Relaxed structures: R-3 CrCl3(0001) on Fd-3m Si(111)

3 cells of CrCl3(0001) on 7 of Si(111), with [1-100] along [2-31]; the film is strained by −1.4% and −1.4% in the plane and +1.6% along its normal. The learned potential PET-MAD placed the film on the substrate, for up to three pairs of terminations. DFT then relaxed up to 6 Å on each side of the interface, with the rest of the substrate held and the rest of the film rigid, and the same atoms of each slab alone.

The interface (72 Cl, 24 Cr, 7 H and 112 Si atoms), relaxed in r2SCAN+rVV10:
215
Lattice="-1.9202 9.9774 0 -7.6806 -6.6516 0 0 0 61.44" pbc="T T F"
H -5.749 -3.32 6.891
H -7.669 0.006 6.891
H -3.829 0.006 6.891
H -9.589 3.332 6.891
H -5.749 3.332 6.891
H -1.909 3.332 6.891
H -3.829 6.657 6.891
Si -5.752 -3.322 8.385
Si -7.672 0.004 8.385
Si -3.832 0.004 8.385
Si -9.592 3.33 8.385
Si -5.752 3.33 8.385
Si -1.911 3.33 8.385
Si -3.832 6.655 8.385
Si -7.673 -2.215 9.141
Si -3.833 -2.215 9.141
Si -5.753 1.111 9.141
Si -1.913 1.111 9.141
Si -7.673 4.437 9.141
Si -3.833 4.437 9.141
Si -1.912 7.763 9.141
Si -7.671 -2.214 11.49
Si -3.831 -2.214 11.49
Si -5.751 1.112 11.49
Si -1.911 1.112 11.49
Si -7.671 4.438 11.49
Si -3.831 4.438 11.49
Si -1.911 7.764 11.49
Si -7.671 -4.431 12.27
Si -5.751 -1.106 12.27
Si -1.911 -1.106 12.27
Si -7.671 2.22 12.27
Si -3.831 2.22 12.27
Si -5.751 5.546 12.27
Si -1.91 5.546 12.27
Si -7.681 -4.434 14.617
Si -5.76 -1.109 14.617
Si -1.92 -1.109 14.617
Si -7.681 2.217 14.617
Si -3.84 2.217 14.617
Si -5.76 5.543 14.617
Si -1.92 5.543 14.617
Si -5.76 -3.326 15.401
Si -7.681 0 15.401
Si -3.84 0 15.401
Si 0 0 15.401
Si -5.76 3.326 15.401
Si -1.92 3.326 15.401
Si -3.84 6.652 15.401
Si -5.76 -3.326 17.752
Si -7.681 0 17.752
Si -3.84 0 17.752
Si 0 0 17.752
Si -5.76 3.326 17.752
Si -1.92 3.326 17.752
Si -3.84 6.652 17.752
Si -7.681 -2.217 18.536
Si -3.84 -2.217 18.536
Si -5.76 1.109 18.536
Si -1.92 1.109 18.536
Si -7.681 4.434 18.536
Si -3.84 4.434 18.536
Si -1.92 7.76 18.536
Si -7.681 -2.217 20.888
Si -3.84 -2.217 20.888
Si -5.76 1.109 20.888
Si -1.92 1.109 20.888
Si -7.681 4.434 20.888
Si -3.84 4.434 20.888
Si -1.92 7.76 20.888
Si -7.681 -4.434 21.672
Si -5.76 -1.109 21.672
Si -1.92 -1.109 21.672
Si -7.681 2.217 21.672
Si -3.84 2.217 21.672
Si -5.76 5.543 21.672
Si -1.92 5.543 21.672
Si -7.681 -4.434 24.023
Si -5.76 -1.109 24.023
Si -1.92 -1.109 24.023
Si -7.681 2.217 24.023
Si -3.84 2.217 24.023
Si -5.76 5.543 24.023
Si -1.92 5.543 24.023
Si -5.76 -3.326 24.807
Si -7.681 0 24.807
Si -3.84 0 24.807
Si 0 0 24.807
Si -5.76 3.326 24.807
Si -1.92 3.326 24.807
Si -3.84 6.652 24.807
Si -5.765 -3.328 27.167
Si -7.689 -0.009 27.169
Si -3.847 -0.005 27.163
Si -0.004 -0.003 27.162
Si -5.768 3.318 27.167
Si -1.924 3.32 27.162
Si -3.848 6.647 27.169
Si -1.925 1.102 27.931
Si -7.683 4.433 27.947
Si -3.846 4.423 27.942
Si -1.927 7.755 27.945
Si -7.686 -2.228 27.953
Si -3.843 -2.218 27.952
Si -5.769 1.098 27.951
Si -7.691 -2.221 30.331
Si -3.85 -2.204 30.332
Si -5.777 1.112 30.329
Si -1.926 1.113 30.295
Si -7.698 4.44 30.322
Si -3.854 4.433 30.316
Si -1.934 7.781 30.321
Si -7.699 -4.439 31.027
Si -5.777 -1.104 31.028
Si -1.931 -1.091 31.021
Si -7.694 2.23 31.025
Si -3.844 2.215 30.998
Si -5.774 5.548 30.992
Si -1.936 5.559 30.972
Cl -6.493 -2.824 34.343
Cl -3.807 -0.48 34.349
Cl -7.647 3.944 34.347
Cl -1.873 5.053 34.34
Cl -5.245 6.23 34.333
Cl -7.162 0.672 34.351
Cl -1.416 1.782 34.353
Cl -4.574 2.738 34.362
Cl -2.644 8.274 34.354
Cr -5.18 -4.204 35.704
Cr -2.615 -1.98 35.709
Cr -3.262 1.346 35.716
Cr -6.465 2.451 35.707
Cr -0.699 3.55 35.713
Cr -1.339 6.884 35.711
Cl -4.474 -2.429 37.048
Cl -7.061 -4.487 37.058
Cl -7.836 -1.269 37.054
Cl -2.076 -0.146 37.06
Cl -5.155 1.065 37.055
Cl -8.315 2.01 37.056
Cl -2.558 3.121 37.06
Cl -5.912 4.279 37.051
Cl -3.23 6.605 37.052
Cl -6.351 -2.699 40.16
Cl -3.974 -0.424 40.16
Cl -7.133 0.497 40.16
Cl -1.372 1.606 40.16
Cl -4.431 2.844 40.16
Cl -7.814 4.01 40.16
Cl -2.054 5.119 40.16
Cl -5.213 6.04 40.16
Cl -2.511 8.387 40.16
Cr -5.179 -4.201 41.51
Cr -5.819 -0.876 41.514
Cr -0.059 0.233 41.514
Cr -3.259 1.342 41.51
Cr -3.899 4.667 41.514
Cr -1.339 6.885 41.51
Cl -7.025 -4.652 42.865
Cl -4.647 -2.378 42.865
Cl -7.706 -1.139 42.865
Cl -1.946 -0.031 42.865
Cl -5.105 0.89 42.865
Cl -8.488 2.057 42.865
Cl -2.727 3.165 42.865
Cl -5.786 4.403 42.865
Cl -3.184 6.433 42.865
Cl -6.534 -2.642 45.985
Cl -3.933 -0.612 45.985
Cl -6.991 0.627 45.985
Cl -1.231 1.735 45.985
Cl -4.614 2.901 45.985
Cl -7.773 3.823 45.985
Cl -2.012 4.931 45.985
Cl -5.071 6.17 45.985
Cl -2.694 8.444 45.985
Cr -2.619 -1.984 47.339
Cr -5.819 -0.876 47.335
Cr -0.059 0.233 47.335
Cr -6.459 2.45 47.339
Cr -0.699 3.559 47.339
Cr -3.899 4.667 47.335
Cl -7.208 -4.595 48.689
Cl -4.506 -2.248 48.689
Cl -7.665 -1.327 48.689
Cl -1.904 -0.218 48.689
Cl -5.287 0.948 48.689
Cl -8.346 2.186 48.689
Cl -2.586 3.295 48.689
Cl -5.745 4.216 48.689
Cl -3.367 6.491 48.689
Cl -6.493 -2.829 51.809
Cl -3.791 -0.482 51.809
Cl -7.174 0.684 51.809
Cl -1.414 1.793 51.809
Cl -4.573 2.714 51.809
Cl -7.631 3.952 51.809
Cl -1.871 5.061 51.809
Cl -5.254 6.227 51.809
Cl -2.652 8.257 51.809
Cr -5.179 -4.201 53.164
Cr -2.619 -1.984 53.159
Cr -3.259 1.342 53.164
Cr -6.459 2.45 53.159
Cr -0.699 3.559 53.159
Cr -1.339 6.885 53.164
Cl -7.066 -4.465 54.514
Cl -4.465 -2.435 54.514
Cl -7.848 -1.269 54.514
Cl -2.087 -0.16 54.514
Cl -5.146 1.078 54.514
Cl -8.305 1.999 54.514
Cl -2.544 3.108 54.514
Cl -5.928 4.274 54.514
Cl -3.226 6.621 54.514

The strained slab of R-3 CrCl3(0001) alone (72 Cl and 24 Cr atoms), relaxed in r2SCAN+rVV10:
96
Lattice="-1.9202 9.9774 0 -7.6806 -6.6516 0 0 0 33.6" pbc="T T F"
Cl -6.494 -2.829 6.71
Cl -3.792 -0.482 6.71
Cl -7.176 0.684 6.71
Cl -1.415 1.793 6.71
Cl -4.574 2.714 6.71
Cl -7.633 3.952 6.71
Cl -1.872 5.061 6.71
Cl -5.255 6.227 6.71
Cl -2.654 8.257 6.71
Cr -5.181 -4.201 8.065
Cr -2.62 -1.984 8.06
Cr -3.261 1.342 8.065
Cr -6.461 2.45 8.06
Cr -0.7 3.559 8.06
Cr -1.34 6.885 8.065
Cl -7.067 -4.465 9.415
Cl -4.466 -2.435 9.415
Cl -7.849 -1.269 9.415
Cl -2.089 -0.16 9.415
Cl -5.147 1.078 9.415
Cl -8.306 1.999 9.415
Cl -2.546 3.108 9.415
Cl -5.929 4.274 9.415
Cl -3.227 6.621 9.415
Cl -6.353 -2.699 12.535
Cl -3.975 -0.424 12.535
Cl -7.134 0.497 12.535
Cl -1.374 1.606 12.535
Cl -4.433 2.844 12.535
Cl -7.816 4.01 12.535
Cl -2.055 5.119 12.535
Cl -5.214 6.04 12.535
Cl -2.512 8.387 12.535
Cr -5.181 -4.201 13.885
Cr -5.821 -0.875 13.89
Cr -0.06 0.233 13.89
Cr -3.261 1.342 13.885
Cr -3.901 4.668 13.89
Cr -1.34 6.885 13.885
Cl -7.026 -4.652 15.24
Cl -4.649 -2.377 15.24
Cl -7.708 -1.139 15.24
Cl -1.947 -0.031 15.24
Cl -5.106 0.891 15.24
Cl -8.489 2.057 15.24
Cl -2.729 3.166 15.24
Cl -5.787 4.404 15.24
Cl -3.186 6.434 15.24
Cl -6.536 -2.641 18.36
Cl -3.934 -0.611 18.36
Cl -6.993 0.627 18.36
Cl -1.232 1.735 18.36
Cl -4.615 2.902 18.36
Cl -7.774 3.823 18.36
Cl -2.014 4.932 18.36
Cl -5.073 6.17 18.36
Cl -2.695 8.445 18.36
Cr -2.62 -1.984 19.715
Cr -5.821 -0.875 19.71
Cr -0.06 0.233 19.71
Cr -6.461 2.45 19.715
Cr -0.7 3.559 19.715
Cr -3.901 4.668 19.71
Cl -7.209 -4.595 21.065
Cl -4.507 -2.248 21.065
Cl -7.666 -1.327 21.065
Cl -1.906 -0.218 21.065
Cl -5.289 0.948 21.065
Cl -8.348 2.187 21.065
Cl -2.587 3.295 21.065
Cl -5.746 4.216 21.065
Cl -3.369 6.491 21.065
Cl -6.494 -2.829 24.185
Cl -3.792 -0.482 24.185
Cl -7.176 0.684 24.185
Cl -1.415 1.793 24.185
Cl -4.574 2.714 24.185
Cl -7.633 3.952 24.185
Cl -1.872 5.061 24.185
Cl -5.255 6.227 24.185
Cl -2.654 8.257 24.185
Cr -5.181 -4.201 25.54
Cr -2.62 -1.984 25.535
Cr -3.261 1.342 25.54
Cr -6.461 2.45 25.535
Cr -0.7 3.559 25.535
Cr -1.34 6.885 25.54
Cl -7.067 -4.465 26.89
Cl -4.466 -2.435 26.89
Cl -7.849 -1.269 26.89
Cl -2.089 -0.16 26.89
Cl -5.147 1.078 26.89
Cl -8.306 1.999 26.89
Cl -2.546 3.108 26.89
Cl -5.929 4.274 26.89
Cl -3.227 6.621 26.89
